Relaxed structures from a DFT study of these cases:
- Si in place of one Ni atom 0.1 Å below the Ni/Si-terminated NiSi(010) surface; axes b < a < c
- Si in place of one Ni atom 1.6 Å below the Ni/Si-terminated NiSi(010) surface; axes b < a < c
- Si in place of one Ni atom 3.3 Å below the Ni/Si-terminated NiSi(010) surface; axes b < a < c
- Si in place of one Ni atom 5.0 Å below the Ni/Si-terminated NiSi(010) surface; axes b < a < c

They can include metastable forms, forms that only their symmetry keeps from distorting, and reference structures, such as a clean host or a free molecule. Many lattices were held, and may come from another functional. Learned potentials proposed many of the starting structures, and made any amorphous part.

A slab (27 Ni and 29 Si atoms), relaxed in rev-vdW-DF2 with the first 16 atoms held:
56
Lattice="7.6088 0 0 -0.6272 7.5829 0 0 0 23.6" pbc="T T F"
Ni 6.301 1.15 5.5
Ni 0.941 2.583 5.5
Si 3.208 2.787 5.5
Si 6.317 3.427 5.5
Ni 2.183 4.942 5.5
Ni 4.431 6.374 5.5
Si 6.699 6.578 5.5
Si 2.199 7.218 5.5
Si 4.782 0.365 7.181
Si 0.283 1.005 7.181
Ni 2.55 1.209 7.181
Ni 4.799 2.641 7.181
Si 0.664 4.156 7.181
Si 3.774 4.796 7.181
Ni 6.041 5 7.181
Ni 0.681 6.433 7.181
Si 3.192 2.791 8.838
Si 6.323 3.416 8.837
Si 6.687 6.579 8.837
Si 2.2 7.21 8.843
Ni 6.292 1.14 8.872
Ni 0.931 2.575 8.873
Ni 2.172 4.93 8.879
Ni 4.419 6.361 8.876
Si 4.756 0.366 10.522
Si 0.298 0.988 10.517
Ni 2.561 1.216 10.543
Ni 4.789 2.647 10.514
Si 0.649 4.157 10.544
Si 3.764 4.77 10.546
Ni 6.039 4.998 10.515
Ni 0.683 6.438 10.522
Ni 6.294 1.157 12.142
Ni 0.933 2.564 12.204
Si 3.214 2.801 12.244
Si 6.266 3.419 12.203
Ni 2.181 4.926 12.227
Ni 4.413 6.369 12.177
Si 6.686 6.572 12.188
Si 2.194 7.209 12.214
Si 4.834 0.446 13.806
Si 0.31 0.899 13.8
Si 0.548 4.116 13.845
Ni 5.986 5.028 13.818
Ni 2.593 1.172 13.939
Ni 0.672 6.406 13.855
Ni 4.766 2.722 13.99
Si 3.721 4.939 14.035
Ni 0.792 2.446 15.371
Si 3.006 2.927 15.474
Ni 1.881 4.931 15.497
Ni 4.742 6.63 15.467
Si 2.466 7.098 15.467
Si 6.414 1.079 15.723
Si 6.327 3.487 15.667
Si 7.012 5.822 15.826

A slab (27 Ni and 29 Si atoms), relaxed in rev-vdW-DF2 with the first 16 atoms held:
56
Lattice="7.6088 0 0 -0.6272 7.5829 0 0 0 23.6" pbc="T T F"
Ni 6.301 1.15 5.5
Ni 0.941 2.583 5.5
Si 3.208 2.787 5.5
Si 6.317 3.427 5.5
Ni 2.183 4.942 5.5
Ni 4.431 6.374 5.5
Si 6.699 6.578 5.5
Si 2.199 7.218 5.5
Si 4.782 0.365 7.181
Si 0.283 1.005 7.181
Ni 2.55 1.209 7.181
Ni 4.799 2.641 7.181
Si 0.664 4.156 7.181
Si 3.774 4.796 7.181
Ni 6.041 5 7.181
Ni 0.681 6.433 7.181
Si 3.193 2.786 8.837
Si 6.327 3.415 8.83
Si 6.688 6.585 8.837
Si 2.204 7.208 8.842
Ni 6.295 1.139 8.872
Ni 0.931 2.573 8.876
Ni 2.172 4.93 8.87
Ni 4.42 6.362 8.873
Si 4.757 0.363 10.529
Si 0.297 0.99 10.529
Ni 2.564 1.204 10.537
Ni 4.802 2.645 10.504
Si 0.642 4.164 10.531
Si 3.767 4.771 10.533
Ni 6.043 4.999 10.501
Ni 0.682 6.442 10.526
Ni 6.297 1.145 12.157
Ni 0.945 2.595 12.185
Si 3.222 2.773 12.214
Si 6.315 3.435 12.205
Ni 2.15 4.921 12.197
Ni 4.429 6.364 12.17
Si 6.7 6.539 12.213
Si 2.202 7.186 12.228
Si 0.355 0.992 13.763
Si 3.766 4.737 13.804
Ni 2.666 1.15 13.879
Ni 4.847 2.623 13.877
Si 0.538 4.157 13.946
Ni 6.013 4.995 13.88
Si 4.946 0.344 13.962
Ni 0.61 6.464 13.981
Ni 1.006 2.487 15.308
Ni 2.153 4.876 15.344
Ni 4.437 6.185 15.477
Si 2.344 7.123 15.472
Si 6.453 1.931 15.564
Si 3.169 2.803 15.583
Si 6.532 6.97 15.573
Si 5.168 3.983 16.025

A slab (27 Ni and 29 Si atoms), relaxed in rev-vdW-DF2 with the first 16 atoms held:
56
Lattice="7.6088 0 0 -0.6272 7.5829 0 0 0 23.6" pbc="T T F"
Ni 6.301 1.15 5.5
Ni 0.941 2.583 5.5
Si 3.208 2.787 5.5
Si 6.317 3.427 5.5
Ni 2.183 4.942 5.5
Ni 4.431 6.374 5.5
Si 6.699 6.578 5.5
Si 2.199 7.218 5.5
Si 4.782 0.365 7.181
Si 0.283 1.005 7.181
Ni 2.55 1.209 7.181
Ni 4.799 2.641 7.181
Si 0.664 4.156 7.181
Si 3.774 4.796 7.181
Ni 6.041 5 7.181
Ni 0.681 6.433 7.181
Si 3.194 2.784 8.839
Si 6.321 3.42 8.842
Si 6.685 6.577 8.839
Si 2.203 7.209 8.842
Ni 6.294 1.139 8.876
Ni 0.93 2.574 8.881
Ni 2.175 4.929 8.874
Ni 4.419 6.362 8.872
Si 4.77 0.354 10.534
Si 0.29 0.985 10.538
Ni 2.558 1.203 10.535
Ni 4.799 2.636 10.518
Si 0.632 4.165 10.532
Si 3.776 4.782 10.532
Ni 6.042 5.002 10.53
Ni 0.686 6.438 10.52
Ni 6.286 1.125 12.194
Ni 0.908 2.589 12.174
Si 3.191 2.77 12.178
Si 6.286 3.396 12.216
Ni 2.184 4.927 12.202
Ni 4.442 6.347 12.207
Si 6.723 6.565 12.225
Si 2.244 7.216 12.202
Si 0.24 0.997 13.897
Ni 4.694 2.539 13.939
Si 0.671 4.2 13.871
Si 3.786 4.747 13.895
Ni 6.068 4.948 13.857
Ni 0.739 6.505 13.861
Si 4.976 0.213 13.993
Si 2.67 1.159 14.289
Ni 1.045 2.565 15.354
Ni 2.153 4.963 15.442
Ni 6.347 1.088 15.545
Si 6.404 3.38 15.532
Ni 4.576 6.156 15.541
Si 6.81 6.581 15.576
Si 3.324 3.08 15.857
Si 2.572 7.111 15.948

A slab (27 Ni and 29 Si atoms), relaxed in rev-vdW-DF2 with the first 16 atoms held:
56
Lattice="7.6088 0 0 -0.6272 7.5829 0 0 0 23.6" pbc="T T F"
Ni 6.301 1.15 5.5
Ni 0.941 2.583 5.5
Si 3.208 2.787 5.5
Si 6.317 3.427 5.5
Ni 2.183 4.942 5.5
Ni 4.431 6.374 5.5
Si 6.699 6.578 5.5
Si 2.199 7.218 5.5
Si 4.782 0.365 7.181
Si 0.283 1.005 7.181
Ni 2.55 1.209 7.181
Ni 4.799 2.641 7.181
Si 0.664 4.156 7.181
Si 3.774 4.796 7.181
Ni 6.041 5 7.181
Ni 0.681 6.433 7.181
Si 3.186 2.784 8.836
Si 6.319 3.414 8.832
Si 6.686 6.585 8.837
Ni 6.293 1.141 8.858
Ni 0.929 2.564 8.886
Ni 2.17 4.939 8.86
Ni 4.42 6.367 8.881
Si 2.208 7.22 8.852
Si 4.804 0.385 10.537
Si 0.269 0.978 10.543
Ni 4.791 2.647 10.501
Si 0.624 4.181 10.498
Si 3.763 4.766 10.524
Ni 6.04 5.003 10.499
Ni 0.687 6.45 10.517
Ni 2.565 1.195 10.574
Ni 0.921 2.587 12.121
Ni 4.443 6.355 12.147
Si 3.188 2.737 12.227
Si 6.306 3.406 12.174
Ni 2.149 4.935 12.162
Si 6.7 6.567 12.209
Ni 6.333 1.134 12.272
Si 2.185 7.243 12.284
Si 3.782 4.767 13.743
Si 4.678 0.391 13.804
Ni 6.077 4.962 13.836
Si 0.617 1.062 13.855
Ni 4.735 2.682 13.93
Si 0.682 4.125 13.864
Ni 0.705 6.411 13.864
Ni 6.343 1.108 15.14
Si 3.005 2.088 15.358
Ni 2.243 4.906 15.41
Ni 4.421 6.263 15.365
Si 6.647 6.696 15.383
Si 2.3 7.208 15.368
Ni 0.856 2.63 15.484
Si 6.346 3.349 15.566
Si 4.208 4.051 16.292

A slab (27 Ni and 29 Si atoms), relaxed in rev-vdW-DF2 with the first 16 atoms held:
56
Lattice="7.6088 0 0 -0.6272 7.5829 0 0 0 23.6" pbc="T T F"
Ni 6.301 1.15 5.5
Ni 0.941 2.583 5.5
Si 3.208 2.787 5.5
Si 6.317 3.427 5.5
Ni 2.183 4.942 5.5
Ni 4.431 6.374 5.5
Si 6.699 6.578 5.5
Si 2.199 7.218 5.5
Si 4.782 0.365 7.181
Si 0.283 1.005 7.181
Ni 2.55 1.209 7.181
Ni 4.799 2.641 7.181
Si 0.664 4.156 7.181
Si 3.774 4.796 7.181
Ni 6.041 5 7.181
Ni 0.681 6.433 7.181
Si 3.188 2.778 8.85
Si 6.315 3.425 8.842
Si 6.691 6.56 8.84
Ni 6.282 1.142 8.865
Ni 0.927 2.567 8.861
Ni 2.177 4.935 8.88
Ni 4.419 6.366 8.887
Si 2.208 7.219 8.86
Si 0.274 0.92 10.467
Ni 4.809 2.632 10.512
Si 0.599 4.194 10.472
Ni 6.028 5.026 10.539
Si 4.794 0.355 10.573
Ni 2.55 1.208 10.599
Si 3.753 4.784 10.562
Ni 0.702 6.443 10.572
Ni 6.392 1.208 12.244
Ni 2.165 4.871 12.247
Ni 4.447 6.366 12.236
Si 0.927 2.583 12.252
Si 3.349 2.794 12.263
Si 6.154 3.502 12.255
Si 6.709 6.609 12.265
Si 2.241 7.174 12.262
Si 4.837 0.372 13.93
Ni 2.565 1.203 13.897
Ni 0.687 6.463 13.937
Ni 4.799 2.651 14.011
Si 3.764 4.821 13.962
Ni 6.038 5.017 13.954
Si 0.28 0.944 14.085
Si 0.618 4.218 14.075
Ni 2.179 4.94 15.54
Ni 4.4 6.378 15.512
Ni 6.264 1.111 15.563
Ni 0.917 2.557 15.56
Si 3.153 2.855 15.619
Si 2.279 7.22 15.606
Si 6.388 3.406 15.661
Si 6.672 6.585 15.689

A slab (27 Ni and 29 Si atoms), relaxed in rev-vdW-DF2 with the first 16 atoms held:
56
Lattice="7.6088 0 0 -0.6272 7.5829 0 0 0 23.6" pbc="T T F"
Ni 6.301 1.15 5.5
Ni 0.941 2.583 5.5
Si 3.208 2.787 5.5
Si 6.317 3.427 5.5
Ni 2.183 4.942 5.5
Ni 4.431 6.374 5.5
Si 6.699 6.578 5.5
Si 2.199 7.218 5.5
Si 4.782 0.365 7.181
Si 0.283 1.005 7.181
Ni 2.55 1.209 7.181
Ni 4.799 2.641 7.181
Si 0.664 4.156 7.181
Si 3.774 4.796 7.181
Ni 6.041 5 7.181
Ni 0.681 6.433 7.181
Si 3.199 2.846 8.78
Si 2.247 7.159 8.782
Ni 6.275 1.153 8.855
Ni 0.924 2.571 8.927
Si 6.286 3.433 8.877
Ni 2.149 4.915 8.921
Ni 4.438 6.332 8.881
Si 6.705 6.567 8.861
Si 4.916 0.279 10.578
Si 0.134 0.973 10.577
Si 2.549 1.184 10.583
Ni 4.7 2.576 10.576
Si 0.597 4.182 10.571
Si 3.766 4.745 10.573
Ni 6.023 4.997 10.572
Ni 0.68 6.489 10.571
Ni 0.938 2.567 12.204
Ni 2.154 4.917 12.222
Ni 6.278 1.15 12.305
Si 6.281 3.425 12.264
Ni 4.441 6.33 12.268
Si 6.706 6.564 12.28
Si 3.214 2.853 12.385
Si 2.254 7.161 12.374
Si 0.664 4.153 13.948
Si 4.79 0.354 13.992
Si 0.313 1.009 13.962
Ni 2.574 1.196 13.993
Ni 4.793 2.649 14
Si 3.773 4.823 13.989
Ni 6.049 4.977 13.955
Ni 0.668 6.432 13.952
Ni 6.304 1.118 15.507
Ni 0.92 2.564 15.513
Ni 2.147 4.911 15.524
Ni 4.406 6.351 15.548
Si 3.169 2.859 15.642
Si 6.406 3.4 15.616
Si 6.667 6.626 15.608
Si 2.253 7.182 15.651
